Relaxed surfaces of BeFe4GeB2 (I4/mcm)

Miller indices refer to the conventional cell with roughly a = 5.4 Å, c = 10.4 Å. A slab's termination, or an adsorbate's site, needn't be the most stable one. Unless it was free, the lattice is the bulk crystal's, which may come from another functional.

A (001) slab (8 B, 4 Be, 16 Fe and 4 Ge atoms, net moment 0.7 μB), relaxed in RPBE:
32
Lattice="5.479 0 0 0 5.479 0 0 0 24.6102" pbc="T T F"
Ge 2.74 2.74 7.008
Fe 3.717 0.989 8.365
Fe 0.989 1.762 8.365
Fe 4.49 3.717 8.365
Fe 1.762 4.49 8.365
Be 0 0 9.632
B 2.094 0.648 9.645
B 4.831 2.094 9.645
B 0.648 3.385 9.645
B 3.385 4.831 9.645
Be 2.74 2.74 9.697
Fe 3.669 0.93 11.052
Fe 0.93 1.81 11.052
Fe 4.549 3.669 11.052
Fe 1.81 4.549 11.052
Ge 0 0 12.299
Ge 2.74 2.74 12.311
Fe 1.809 0.93 13.559
Fe 4.549 1.809 13.559
Fe 0.93 3.67 13.559
Fe 3.67 4.549 13.559
Be 0 0 14.913
B 3.388 0.645 14.965
B 0.645 2.091 14.965
Be 2.74 2.74 14.978
B 4.834 3.388 14.965
B 2.091 4.834 14.965
Fe 1.75 0.977 16.245
Fe 4.502 1.75 16.245
Fe 0.977 3.729 16.245
Fe 3.729 4.502 16.245
Ge 0 0 17.602

A (001) slab with CO2H added as an adsorbate (16 B, 8 Be, 1 C, 32 Fe, 8 Ge, 1 H and 2 O atoms, net moment 0.3 μB), relaxed in RPBE with the first 34 atoms held:
68
Lattice="5.479 5.479 0 -5.479 5.479 0 0 0 24.6102" pbc="T T F"
Ge -2.74 2.74 5.758
Ge 2.74 2.74 5.758
Fe 0.989 1.762 7.115
Fe -0.989 3.717 7.115
Fe -3.717 4.49 7.115
Fe 1.762 4.49 7.115
Fe -1.762 6.468 7.115
Fe 3.717 6.468 7.115
Fe 0.989 7.241 7.115
Fe -0.989 9.196 7.115
Be 0 0 8.382
B -0.648 2.094 8.395
Be -2.74 2.74 8.447
Be 2.74 2.74 8.447
B 0.648 3.385 8.395
B -2.094 4.831 8.395
B 3.385 4.831 8.395
Be 0 5.479 8.382
B -3.385 6.127 8.395
B 2.094 6.127 8.395
B -0.648 7.573 8.395
B 0.648 8.864 8.395
Fe 0.93 1.81 9.802
Fe -0.93 3.669 9.802
Fe -3.669 4.549 9.802
Fe 1.81 4.549 9.802
Fe -1.81 6.409 9.802
Fe 3.669 6.409 9.802
Fe 0.93 7.289 9.802
Fe -0.93 9.148 9.802
Ge 0 0 11.049
Ge 0 5.479 11.049
Ge -2.74 2.74 11.061
Ge 2.74 2.74 11.061
Fe -0.917 1.807 12.31
Fe 0.939 3.685 12.308
Fe -1.803 4.555 12.316
Fe 3.68 4.554 12.316
Fe -3.675 6.403 12.311
Fe 1.802 6.41 12.329
Fe -0.934 7.279 12.304
Fe 0.93 9.166 12.339
Be -2.723 2.744 13.595
Be 0.002 0.013 13.705
B 0.646 2.099 13.703
Be 2.738 2.745 13.685
B -0.626 3.397 13.691
B -3.384 4.826 13.731
B 2.102 4.849 13.709
Be 0 5.482 13.702
B -2.099 6.103 13.704
B 3.401 6.131 13.715
B 0.616 7.552 13.683
B -0.648 8.862 13.72
Fe -1.044 1.824 15.023
Fe 1.013 3.735 14.98
Fe -1.77 4.385 15.036
Fe 3.722 4.481 14.996
Fe -3.717 6.486 14.99
Fe 1.787 6.542 15.027
Fe -1.04 7.219 14.97
Fe 1.021 9.137 15.029
Ge -0.01 0.012 16.295
Ge -0.018 5.497 16.285
C -2.241 2.884 16.354
O 1.94 8.001 16.407
O -1.762 2.922 17.645
H -0.829 3.206 17.584

A (001) slab with CO2H added as an adsorbate (16 B, 8 Be, 1 C, 32 Fe, 8 Ge, 1 H and 2 O atoms, net moment 0.1 μB), relaxed in RPBE with the first 34 atoms held:
68
Lattice="5.479 5.479 0 -5.479 5.479 0 0 0 24.6102" pbc="T T F"
Ge -2.74 2.74 5.758
Ge 2.74 2.74 5.758
Fe 0.989 1.762 7.115
Fe -0.989 3.717 7.115
Fe -3.717 4.49 7.115
Fe 1.762 4.49 7.115
Fe -1.762 6.468 7.115
Fe 3.717 6.468 7.115
Fe 0.989 7.241 7.115
Fe -0.989 9.196 7.115
Be 0 0 8.382
B -0.648 2.094 8.395
Be -2.74 2.74 8.447
Be 2.74 2.74 8.447
B 0.648 3.385 8.395
B -2.094 4.831 8.395
B 3.385 4.831 8.395
Be 0 5.479 8.382
B -3.385 6.127 8.395
B 2.094 6.127 8.395
B -0.648 7.573 8.395
B 0.648 8.864 8.395
Fe 0.93 1.81 9.802
Fe -0.93 3.669 9.802
Fe -3.669 4.549 9.802
Fe 1.81 4.549 9.802
Fe -1.81 6.409 9.802
Fe 3.669 6.409 9.802
Fe 0.93 7.289 9.802
Fe -0.93 9.148 9.802
Ge 0 0 11.049
Ge 0 5.479 11.049
Ge -2.74 2.74 11.061
Ge 2.74 2.74 11.061
Fe -0.936 1.795 12.331
Fe 0.924 3.681 12.31
Fe 3.674 4.547 12.306
Fe -1.81 4.565 12.308
Fe -3.682 6.411 12.31
Fe 1.789 6.41 12.347
Fe -0.928 7.281 12.31
Fe 0.919 9.149 12.298
Be -2.754 2.754 13.605
B 0.633 2.102 13.698
Be 2.729 2.734 13.685
B -0.654 3.397 13.702
B -3.39 4.845 13.701
B 2.091 4.835 13.724
Be -0.019 5.478 13.716
Be 5.469 5.468 13.699
B -2.101 6.119 13.721
B 3.4 6.097 13.695
B 0.643 7.569 13.729
B -0.632 8.866 13.697
Fe -1.058 1.789 15.029
Fe 0.995 3.713 14.982
Fe -1.818 4.389 15.02
Fe 3.722 4.443 14.98
Fe -3.754 6.492 14.99
Fe -1.007 7.251 14.986
Fe 1.035 9.199 14.995
Fe 1.808 6.514 15.052
Ge -0.044 5.45 16.29
Ge -0.019 10.932 16.3
C -2.576 3.323 16.453
O 2.997 7.472 16.462
O -2.84 3.758 17.718
H -2.888 4.732 17.662

A (001) slab with CO2H added as an adsorbate (16 B, 8 Be, 1 C, 32 Fe, 8 Ge, 1 H and 2 O atoms, net moment 0.8 μB), relaxed in RPBE with the first 34 atoms held:
68
Lattice="5.479 5.479 0 -5.479 5.479 0 0 0 24.6102" pbc="T T F"
Ge -2.74 2.74 5.758
Ge 2.74 2.74 5.758
Fe 0.989 1.762 7.115
Fe -0.989 3.717 7.115
Fe -3.717 4.49 7.115
Fe 1.762 4.49 7.115
Fe -1.762 6.468 7.115
Fe 3.717 6.468 7.115
Fe 0.989 7.241 7.115
Fe -0.989 9.196 7.115
Be 0 0 8.382
B -0.648 2.094 8.395
Be -2.74 2.74 8.447
Be 2.74 2.74 8.447
B 0.648 3.385 8.395
B -2.094 4.831 8.395
B 3.385 4.831 8.395
Be 0 5.479 8.382
B -3.385 6.127 8.395
B 2.094 6.127 8.395
B -0.648 7.573 8.395
B 0.648 8.864 8.395
Fe 0.93 1.81 9.802
Fe -0.93 3.669 9.802
Fe -3.669 4.549 9.802
Fe 1.81 4.549 9.802
Fe -1.81 6.409 9.802
Fe 3.669 6.409 9.802
Fe 0.93 7.289 9.802
Fe -0.93 9.148 9.802
Ge 0 0 11.049
Ge 0 5.479 11.049
Ge -2.74 2.74 11.061
Ge 2.74 2.74 11.061
Fe -0.926 1.807 12.308
Fe 0.935 3.682 12.341
Fe -1.797 4.548 12.301
Fe 3.68 4.544 12.345
Fe -3.667 6.403 12.28
Fe 1.82 6.396 12.314
Fe -0.91 7.301 12.282
Fe 0.933 9.156 12.298
B 0.64 2.088 13.705
Be -2.731 2.741 13.701
B -0.633 3.385 13.734
B -3.376 4.841 13.69
Be 0.02 5.464 13.693
Be 5.462 5.464 13.693
B -2.074 6.123 13.681
B 3.391 6.097 13.737
B 0.658 7.576 13.699
Be -2.738 8.212 13.682
B -0.628 8.882 13.717
B 2.093 4.823 13.753
Fe -3.702 6.473 14.933
Fe -0.98 7.247 14.931
Fe -1 1.738 14.98
Fe 1.017 3.681 15.035
Fe 3.691 4.421 15.046
Fe -1.751 4.504 14.982
Fe 1.758 6.485 14.989
Fe 1.019 9.21 14.972
Ge -5.408 5.504 16.296
Ge -0.044 5.558 16.309
O 1.357 3.086 16.936
O 3.506 3.818 16.975
C 2.475 3.296 17.501
H 2.563 2.982 18.558

A (001) slab with CO2H added as an adsorbate (16 B, 8 Be, 1 C, 32 Fe, 8 Ge, 1 H and 2 O atoms, net moment 0.4 μB), relaxed in RPBE with the first 34 atoms held:
68
Lattice="5.479 5.479 0 -5.479 5.479 0 0 0 24.6102" pbc="T T F"
Ge -2.74 2.74 5.758
Ge 2.74 2.74 5.758
Fe 0.989 1.762 7.115
Fe -0.989 3.717 7.115
Fe -3.717 4.49 7.115
Fe 1.762 4.49 7.115
Fe -1.762 6.468 7.115
Fe 3.717 6.468 7.115
Fe 0.989 7.241 7.115
Fe -0.989 9.196 7.115
Be 0 0 8.382
B -0.648 2.094 8.395
Be -2.74 2.74 8.447
Be 2.74 2.74 8.447
B 0.648 3.385 8.395
B -2.094 4.831 8.395
B 3.385 4.831 8.395
Be 0 5.479 8.382
B -3.385 6.127 8.395
B 2.094 6.127 8.395
B -0.648 7.573 8.395
B 0.648 8.864 8.395
Fe 0.93 1.81 9.802
Fe -0.93 3.669 9.802
Fe -3.669 4.549 9.802
Fe 1.81 4.549 9.802
Fe -1.81 6.409 9.802
Fe 3.669 6.409 9.802
Fe 0.93 7.289 9.802
Fe -0.93 9.148 9.802
Ge 0 0 11.049
Ge 0 5.479 11.049
Ge -2.74 2.74 11.061
Ge 2.74 2.74 11.061
Fe -0.917 1.821 12.306
Fe 0.917 3.657 12.306
Fe 3.667 4.552 12.272
Fe 1.812 6.406 12.272
Fe -0.932 7.277 12.306
Fe 0.932 9.159 12.306
Fe -1.8 4.544 12.358
Fe -3.678 6.413 12.357
Be 0.003 0.009 13.687
Be -2.738 2.77 13.707
B -3.395 4.839 13.745
B 2.076 4.845 13.668
Be -0.003 5.469 13.687
B -2.084 6.119 13.745
B 3.404 6.113 13.668
B 0.651 7.575 13.687
Be -2.74 8.187 13.707
B -0.651 8.861 13.688
B 0.648 2.085 13.756
B -0.647 3.393 13.756
Fe 3.672 4.462 14.922
Fe 1.807 6.495 14.922
Fe -1.01 1.739 14.971
Fe 1.011 3.739 14.971
Fe -0.942 7.229 14.987
Fe 0.942 9.207 14.987
Fe -1.793 4.506 15.063
Fe -3.686 6.451 15.062
Ge 5.3 5.442 16.31
Ge 0.179 5.514 16.309
O -2.266 4.441 17.061
O -3.215 6.514 17.06
C -2.74 5.478 17.631
H -2.74 5.478 18.736
